Crystal record: HfTi3Ge2 (I4mm)

This crystal was modelled from ZrTi3Ge2 (I4mm; itself a constructed crystal) by replacing Zr by Hf.

How was it computed?
We optimised the atoms and lattice with plane-wave r2SCAN, keeping the symmetry. For comparison we relaxed it with the hybrid HSE06, PBEsol and the machine-learned potential PET-OMAD-S.

Computing times, on virtual CPUs of a shared AMD EPYC server
Method | k-points | One run
r2SCAN | 10×10×10 | 93 s on 1 CPU
PBEsol | 10×10×10 | 59 s on 1 CPU
r2SCAN+D3(BJ)-ATM | 10×10×10 | 54 s on 1 CPU
HSE06 | 8×8×8 | 57 s on 8 CPUs
PET-OMAD-S | n/a | under 1 s on 1 CPU
One run is the wall time to compute the 6-atom cell from scratch, at fixed geometry with those k-points, plus any analysis of its bands, orbitals and charges, which differs between methods.

HSE06 tends to make a metal's bands too wide and its moments too large, so a GGA is often nearer to measurement. The density of states is a broadened average over interpolated bands, and can be 20% or more from the value at the Fermi level itself.

Where are the atoms?
The crystal is tetragonal, I4mm (No. 107), with a = 3.735 Å, c = 14.586 Å. Its sites are Ti 2a (0, 0, 0.6407), 4b (0, 1/2, 0.3169); Ge 2a (0, 0, 0.4526), 2a (0, 0, 0.1833); Hf 2a (0, 0, 0.9979).

What is known of its stability?
At 0 K, r2SCAN finds no imaginary vibration at the zone centre.

What does the calculation predict?
Property | Method and value
Formation energy (eV/atom) | r2SCAN gives −0.672, HSE06 gives −0.657, PBEsol gives −0.685, PET-OMAD-S gives −0.699
Volume per atom (Å³) | r2SCAN gives 16.95, HSE06 gives 16.90, PBEsol gives 16.52, PET-OMAD-S gives 16.55
Bulk modulus (GPa) | PBEsol gives 137, PET-OMAD-S gives 124
Density of states at E_F (states/eV per atom) | r2SCAN gives 0.91, HSE06 gives 0.72, PBEsol gives 0.91
Shear modulus (GPa) | PBEsol gives 63, PET-OMAD-S gives 57
Highest phonon at Γ (cm⁻¹) | r2SCAN gives 333, HSE06 gives 350, PBEsol gives 325, PET-OMAD-S gives 321

It has no band gap in r2SCAN, and the states at the Fermi level are mainly Ti d. It has none in HSE06 either.